Relaxed surfaces of Ta3C2Ga2 (P63/mmc)

Miller indices refer to the conventional cell with roughly a = 3.1 Å, c = 23.6 Å. A slab's termination, or an adsorbate's site, needn't be the most stable one. Unless it was free, the lattice is the bulk crystal's, which may come from another functional.

A (10-12) slab (16 C, 16 Ga and 24 Ta atoms), relaxed in r2SCAN:
56
Lattice="3.1069 0 0 0 24.3522 0 0 0 27.394" pbc="T T F"
Ta 1.553 20.421 7.693
Ga 1.553 15.418 8.41
C 0 21.539 8.516
Ga 1.553 17.876 8.741
Ta 0 13.19 8.775
C 1.553 11.804 9.087
Ta 1.553 22.436 9.833
Ta 0 10.455 9.89
Ta 0 19.844 10.069
C 1.553 8.894 10.251
C 0 23.662 10.828
Ta 0 7.644 10.947
Ga 0 15.027 10.923
Ga 1.553 5.352 11.181
Ta 1.553 12.735 11.219
C 1.553 20.888 11.227
Ga 0 17.419 11.303
Ga 1.553 2.902 11.438
C 0 11.283 11.809
Ta 1.553 0.246 11.946
Ta 1.553 9.819 12.445
Ta 0 21.941 12.426
Ta 1.553 19.334 12.703
C 0 8.314 12.941
Ga 1.553 14.412 13.518
C 1.553 23.114 13.476
Ga 0 2.101 13.568
Ta 1.553 6.917 13.598
Ta 0 12.084 13.796
Ga 1.553 16.9 13.826
Ga 0 4.589 13.876
C 0 20.239 13.918
C 1.553 10.687 14.453
Ta 0 24.019 14.691
Ta 0 9.181 14.949
Ta 1.553 21.412 14.968
Ta 0 18.755 15.448
C 1.553 7.718 15.585
Ga 0 16.099 15.956
Ga 1.553 1.582 16.091
Ta 0 6.266 16.175
Ga 0 13.649 16.213
C 0 22.465 16.167
Ta 1.553 11.357 16.447
Ga 1.553 3.974 16.471
C 1.553 19.691 16.566
C 0 10.107 17.143
Ta 1.553 23.509 17.325
Ta 1.553 8.546 17.504
Ta 0 20.917 17.561
C 0 7.197 18.307
Ta 1.553 5.811 18.619
Ga 0 1.125 18.653
C 1.553 21.814 18.877
Ga 0 3.583 18.984
Ta 0 22.933 19.701

A (0001) slab (4 C, 4 Ga and 6 Ta atoms), relaxed in r2SCAN:
14
Lattice="3.1069 0 0 -1.5535 2.6907 0 0 0 36.2" pbc="T T F"
Ga 0 0 7.402
Ta 0 1.794 9.593
C 1.553 0.897 10.848
Ta 0 0 12.17
C 0 1.794 13.47
Ta 1.553 0.897 14.704
Ga 0 0 16.875
Ga 0 0 19.325
Ta 1.553 0.897 21.496
C 0 1.794 22.73
Ta 0 0 24.03
C 1.553 0.897 25.353
Ta 0 1.794 26.607
Ga 0 0 28.798

A (10-10) slab (16 C, 16 Ga and 24 Ta atoms), relaxed in r2SCAN:
56
Lattice="3.1069 0 0 0 23.7501 0 0 0 28.3534" pbc="T T F"
Ga 0 16.558 7.83
Ga 0 19.067 7.83
Ta 1.553 14.379 8.562
Ta 1.553 21.247 8.562
C 0 13.084 9.159
C 0 22.541 9.159
Ta 1.553 11.944 10.245
Ta 1.553 23.681 10.245
Ga 1.553 16.608 10.304
Ga 1.553 19.017 10.304
C 0 1.384 10.95
C 0 10.491 10.95
Ta 0 14.439 11.036
Ta 0 21.186 11.036
Ta 1.553 2.43 11.919
Ta 1.553 9.445 11.919
C 1.553 13.174 11.94
C 1.553 22.451 11.94
Ga 0 4.683 12.706
Ga 0 7.192 12.706
Ta 0 11.892 12.885
Ga 0 16.592 12.927
Ga 0 19.033 12.927
Ta 0 23.734 12.885
C 1.553 1.33 13.714
C 1.553 10.545 13.714
Ta 1.553 14.406 13.697
Ta 1.553 21.219 13.697
C 0 13.205 14.639
C 0 22.42 14.639
Ta 0 2.531 14.656
Ta 0 9.344 14.656
Ga 1.553 4.717 15.426
Ga 1.553 7.158 15.426
Ta 1.553 0.016 15.468
Ta 1.553 11.859 15.468
Ga 1.553 16.558 15.648
Ga 1.553 19.067 15.648
C 0 1.299 16.414
C 0 10.576 16.414
Ta 0 14.305 16.434
Ta 0 21.32 16.434
Ta 1.553 2.564 17.317
Ta 1.553 9.311 17.317
C 1.553 13.259 17.404
C 1.553 22.366 17.404
Ga 0 4.733 18.05
Ga 0 7.142 18.05
Ta 0 0.069 18.109
Ta 0 11.806 18.109
C 1.553 1.209 19.194
C 1.553 10.666 19.194
Ta 0 2.504 19.792
Ta 0 9.372 19.792
Ga 1.553 4.683 20.524
Ga 1.553 7.192 20.524

A (10-11) slab (16 C, 16 Ga and 24 Ta atoms), relaxed in r2SCAN with the first 26 atoms held:
56
Lattice="3.1069 0 0 1.5535 23.9021 0 0 0 28.4689" pbc="T T F"
Ga 3.107 18.311 11.661
Ta 1.553 13.617 12.032
Ta 3.107 22.993 12.192
Ta 3.107 8.468 12.352
Ga 1.553 3.774 12.722
C 3.107 12.303 12.786
Ta 1.553 20.368 12.797
Ga 1.553 6.208 12.998
C 3.107 0.302 13.232
Ta 1.553 10.891 13.529
C 3.107 21.48 13.826
Ga 1.553 15.573 14.059
Ta 1.553 1.413 14.26
C 3.107 9.479 14.271
Ga 1.553 18.008 14.335
Ta 3.107 13.314 14.706
Ta 1.553 22.691 14.865
Ta 1.553 8.165 15.025
Ga 3.107 3.471 15.396
C 1.553 12 15.46
Ta 3.107 20.066 15.471
Ga 3.107 5.906 15.672
C 1.553 -0.001 15.905
Ta 3.107 10.588 16.202
C 1.553 21.177 16.499
Ga 3.107 15.271 16.733
Ta 1.553 20.978 7.729
C 3.107 22.187 8.402
Ga 1.553 15.986 8.963
Ga 1.553 18.484 9.106
Ta 3.107 13.785 9.545
Ta 1.553 23.217 9.617
C 1.553 12.442 10.025
Ta 3.107 20.614 10.114
C 1.553 0.686 10.469
Ta 3.107 11.182 10.972
C 1.553 21.786 11.157
C 1.553 9.645 11.504
Ga 3.107 15.879 11.46
Ta 3.107 1.62 11.566
Ga 3.107 17.701 16.625
C 1.553 9.192 16.947
Ta 3.107 1.127 16.952
Ta 1.553 12.929 17.375
Ta 3.107 22.445 17.436
Ta 3.107 7.855 17.704
Ga 1.553 3.202 17.963
Ga 1.553 5.608 18.226
C 3.107 11.781 18.234
C 1.553 23.462 18.654
Ta 1.553 10.249 18.778
Ta 1.553 0.779 19.405
C 3.107 8.988 19.725
Ta 1.553 7.633 20.179
Ga 3.107 2.864 20.39
Ga 3.107 5.375 20.671

A (20-23) slab (32 C, 32 Ga and 48 Ta atoms), relaxed in r2SCAN with the first 58 atoms held:
112
Lattice="3.1069 0 0 1.5535 48.1813 0 0 0 28.9045" pbc="T T F"
Ga 1.553 3.294 11.76
Ta 1.553 25.167 11.838
C 1.553 47.98 12.076
Ga 1.553 5.709 12.17
C 3.107 11.806 12.297
Ta 3.107 22.513 12.297
C 3.107 33.219 12.297
Ga 1.553 39.317 12.423
C 3.107 45.227 12.518
Ta 1.553 19.858 12.755
Ga 1.553 41.732 12.833
Ta 3.107 37.025 12.943
Ta 1.553 10.355 12.96
Ta 1.553 31.866 12.976
Ga 3.107 27.159 13.086
Ta 1.553 0.851 13.164
C 1.553 23.664 13.402
Ga 3.107 29.574 13.497
C 3.107 8.903 13.623
C 1.553 35.672 13.623
Ta 1.553 46.378 13.623
Ga 1.553 15.001 13.749
C 3.107 20.911 13.844
Ta 3.107 43.724 14.082
Ga 1.553 17.416 14.16
Ta 1.553 7.55 14.303
Ta 3.107 12.709 14.27
Ta 3.107 34.22 14.286
Ga 3.107 2.843 14.412
Ta 3.107 24.717 14.491
C 3.107 47.529 14.728
Ga 3.107 5.258 14.823
C 1.553 11.356 14.949
Ta 1.553 22.062 14.949
C 1.553 32.769 14.949
Ga 3.107 38.866 15.076
C 1.553 44.776 15.17
Ta 3.107 19.408 15.408
Ga 3.107 41.282 15.486
Ta 3.107 9.904 15.612
Ta 3.107 31.415 15.629
Ta 1.553 36.574 15.596
Ga 1.553 26.708 15.739
Ta 3.107 0.401 15.817
C 3.107 23.213 16.055
Ga 1.553 29.123 16.149
C 1.553 8.453 16.276
C 3.107 35.221 16.276
Ta 3.107 45.927 16.276
Ga 3.107 14.55 16.402
C 1.553 20.46 16.497
Ta 1.553 43.273 16.734
Ga 3.107 16.965 16.812
Ta 1.553 12.258 16.922
Ta 1.553 33.769 16.939
Ta 3.107 7.099 16.955
Ga 1.553 2.392 17.065
Ta 1.553 24.266 17.143
Ta 1.553 20.828 7.729
C 3.107 21.988 8.486
Ga 1.553 15.747 8.676
Ga 1.553 18.234 8.952
Ta 3.107 44.637 9.04
Ta 3.107 13.514 9.137
C 1.553 12.146 9.531
Ta 1.553 22.945 9.764
C 1.553 45.796 9.804
Ga 3.107 39.583 9.952
Ta 3.107 20.299 10.085
Ga 3.107 42.068 10.251
Ta 3.107 10.841 10.413
Ta 1.553 37.364 10.454
C 3.107 24.266 10.692
C 1.553 9.285 10.861
C 3.107 36 10.859
Ta 3.107 46.759 11.081
Ga 3.107 15.479 11.168
C 1.553 21.384 11.199
Ta 1.553 44.127 11.406
Ga 3.107 17.893 11.504
Ta 1.553 13.187 11.604
Ta 3.107 8.095 11.657
Ta 1.553 34.7 11.751
Ga 1.553 4.808 17.41
C 1.553 47.075 17.374
Ta 3.107 21.666 17.5
C 3.107 32.323 17.605
C 3.107 11.031 17.703
Ga 1.553 40.73 17.664
Ga 1.553 38.274 17.911
C 3.107 44.258 17.864
Ta 1.553 9.469 18.15
Ga 3.107 26.278 18.283
Ta 1.553 30.94 18.284
Ta 3.107 36.002 18.268
Ta 3.107 48.169 18.491
Ga 3.107 28.665 18.681
C 1.553 22.614 18.769
Ta 1.553 45.529 18.809
C 3.107 8.155 19.027
C 1.553 34.796 19.045
Ta 1.553 6.787 19.431
Ta 3.107 33.251 19.499
Ga 3.107 2.062 19.636
Ta 3.107 23.788 19.584
Ga 3.107 4.556 19.901
C 3.107 46.495 20.088
C 1.553 31.939 20.373
Ga 1.553 25.803 20.694
Ta 3.107 30.563 20.745
Ta 1.553 47.66 20.847
Ga 1.553 28.287 21.115

A (10-13) slab (20 C, 20 Ga and 30 Ta atoms), relaxed in r2SCAN with the first 35 atoms held:
70
Lattice="3.1069 0 0 1.5535 25.0844 0 0 0 30.1218" pbc="T T F"
Ta 1.553 5.664 12.121
Ga 3.107 3.318 12.271
Ta 1.553 18.062 12.545
Ta 3.107 20.755 12.513
Ta 1.553 23.449 12.482
Ga 1.553 13.108 12.756
Ta 3.107 10.762 12.906
C 1.553 9.318 13.363
Ga 1.553 15.428 13.544
Ta 3.107 7.78 13.787
C 3.107 18.928 13.787
C 1.553 21.716 13.787
Ga 1.553 0.133 14.03
C 1.553 6.242 14.212
Ta 3.107 4.798 14.668
Ga 1.553 2.452 14.818
Ta 3.107 22.583 15.029
Ta 3.107 17.196 15.093
Ta 1.553 19.889 15.061
Ga 3.107 12.242 15.304
Ta 1.553 9.897 15.454
C 3.107 8.452 15.91
Ga 3.107 14.562 16.092
Ta 1.553 6.914 16.335
C 1.553 18.062 16.335
C 3.107 20.85 16.335
Ga 1.553 24.351 16.577
C 3.107 5.376 16.759
Ta 1.553 3.932 17.216
Ga 3.107 1.587 17.366
Ta 1.553 16.33 17.64
Ta 3.107 19.024 17.608
Ta 1.553 21.717 17.577
Ga 1.553 11.376 17.851
Ta 3.107 9.031 18.001
Ta 1.553 19.777 7.732
Ga 1.553 17.157 8.322
C 3.107 20.817 8.652
Ta 3.107 18.945 10.018
Ta 1.553 21.574 10.073
Ga 3.107 13.798 10.384
Ta 1.553 11.49 10.517
C 3.107 10.069 10.694
Ga 3.107 16.272 10.876
C 3.107 22.656 11.212
C 1.553 19.815 11.257
Ta 1.553 8.628 11.351
C 3.107 7.007 11.553
Ga 3.107 0.931 11.883
Ga 1.553 13.769 18.292
C 1.553 7.565 18.479
Ta 3.107 6.037 18.834
C 3.107 17.123 18.907
C 1.553 19.971 18.875
Ga 3.107 23.434 19.168
C 1.553 4.516 19.3
Ga 1.553 0.698 19.801
Ta 3.107 3.035 19.756
Ta 1.553 18.212 20.048
Ta 3.107 20.855 20.142
Ga 3.107 10.387 20.337
Ta 1.553 8.065 20.533
C 3.107 6.738 21.095
Ta 1.553 5.137 21.302
C 3.107 18.961 21.468
Ga 1.553 22.695 21.642
C 3.107 3.711 21.97
Ta 1.553 2.295 22.129
Ga 3.107 0.027 22.255
Ta 1.553 19.984 22.406

A (10-14) slab (20 C, 20 Ga and 30 Ta atoms), relaxed in r2SCAN:
70
Lattice="3.1069 0 0 0 26.075 0 0 0 26.8812" pbc="T T F"
C 1.553 0.757 7.569
C 0 13.49 8.164
Ta 1.553 14.917 8.154
Ga 0 17.204 8.199
Ta 0 22.384 8.348
Ta 1.553 25.033 8.549
Ta 0 1.517 8.609
C 0 10.395 8.733
Ta 1.553 12.005 8.685
Ga 0 4.29 8.819
Ga 0 6.737 8.88
Ga 0 19.556 9.087
Ta 1.553 9.022 9.151
C 1.553 22.999 9.583
C 0 25.797 9.847
Ta 0 13.94 10.433
Ga 1.553 16.26 10.603
Ga 1.553 3.023 10.686
C 1.553 12.412 10.74
Ta 1.553 21.15 10.769
Ta 0 23.821 10.975
Ta 0 10.85 11.065
Ta 1.553 0.429 11.201
C 1.553 9.29 11.243
Ga 1.553 5.468 11.367
Ga 1.553 18.508 11.497
Ta 0 7.783 11.57
C 0 21.915 12.085
C 1.553 24.669 12.339
Ta 1.553 12.796 12.857
Ga 0 2.011 13.004
Ga 0 15.144 12.952
C 0 11.298 13.202
Ta 0 20.072 13.229
Ta 1.553 9.706 13.441
Ta 1.553 22.743 13.441
C 0 8.113 13.679
Ta 0 25.414 13.652
Ga 0 4.267 13.929
Ga 0 17.4 13.877
Ta 1.553 6.615 14.025
C 1.553 20.817 14.543
C 0 23.571 14.796
Ta 0 11.628 15.311
Ga 1.553 0.903 15.384
Ga 1.553 13.943 15.514
C 1.553 10.121 15.638
Ta 1.553 18.982 15.681
Ta 0 8.561 15.817
Ta 0 21.666 15.906
C 1.553 6.999 16.142
Ta 1.553 24.336 16.112
Ga 1.553 16.388 16.195
Ga 1.553 3.152 16.278
Ta 0 5.472 16.449
C 0 19.689 17.034
C 1.553 22.488 17.298
Ta 1.553 10.39 17.73
Ga 0 25.93 17.794
Ga 0 12.674 18.002
C 0 9.017 18.149
Ga 0 15.122 18.062
Ta 1.553 7.406 18.196
Ta 0 17.894 18.272
Ta 1.553 20.454 18.332
Ta 0 23.102 18.533
Ga 0 2.208 18.682
Ta 1.553 4.494 18.727
C 0 5.922 18.717
C 1.553 18.655 19.313

A (10-16) slab (20 C, 20 Ga and 30 Ta atoms), relaxed in r2SCAN:
70
Lattice="3.1069 0 0 0 28.7176 0 0 0 25.2841" pbc="T T F"
C 1.553 0.47 7.511
Ga 0 22.01 7.626
Ta 0 24.684 7.591
Ga 1.553 7.632 7.781
C 1.553 11.324 8.133
C 1.553 14.459 8.119
Ta 1.553 27.263 8.198
Ta 0 9.892 8.303
Ta 0 12.909 8.37
Ta 0 15.863 8.353
Ta 0 1.059 8.655
Ga 1.553 18.088 8.805
C 1.553 25.103 8.905
Ga 0 3.714 9.306
C 0 27.81 9.603
Ga 0 6.123 9.697
Ta 1.553 23.077 9.768
Ga 1.553 20.317 9.896
C 0 9.811 10.406
Ta 1.553 14.513 10.433
Ta 0 25.674 10.405
Ta 1.553 8.273 10.494
Ta 1.553 11.376 10.504
C 0 12.961 10.465
Ga 1.553 2.178 10.958
Ga 0 16.779 10.986
Ta 1.553 28.258 11.053
C 0 23.595 11.167
C 1.553 26.273 11.899
Ta 0 21.571 11.967
Ga 1.553 4.377 12.165
Ga 0 18.879 12.177
C 1.553 8.214 12.608
Ta 0 9.821 12.642
Ta 0 12.968 12.624
Ta 1.553 24.18 12.642
Ta 0 6.674 12.66
C 1.553 11.428 12.676
Ga 0 0.763 13.107
Ga 1.553 15.265 13.119
Ta 0 26.789 13.317
C 1.553 22.087 13.385
C 0 24.764 14.117
Ta 1.553 20.102 14.231
Ga 0 2.863 14.298
Ga 1.553 17.464 14.326
C 0 6.681 14.819
Ta 1.553 8.266 14.78
Ta 1.553 11.369 14.79
Ta 1.553 5.129 14.851
C 0 9.831 14.878
Ta 0 22.685 14.879
Ga 1.553 28.043 15.388
Ta 1.553 25.283 15.516
Ga 0 13.519 15.587
C 0 20.549 15.681
Ga 0 15.928 15.978
C 1.553 23.257 16.379
Ga 1.553 1.554 16.479
Ta 0 18.583 16.629
Ta 0 3.779 16.931
Ta 0 6.733 16.914
Ta 0 9.75 16.981
Ta 1.553 21.097 17.086
C 1.553 5.183 17.165
C 1.553 8.318 17.151
Ga 1.553 12.01 17.504
Ta 0 23.675 17.693
Ga 0 26.35 17.658
C 1.553 19.171 17.773
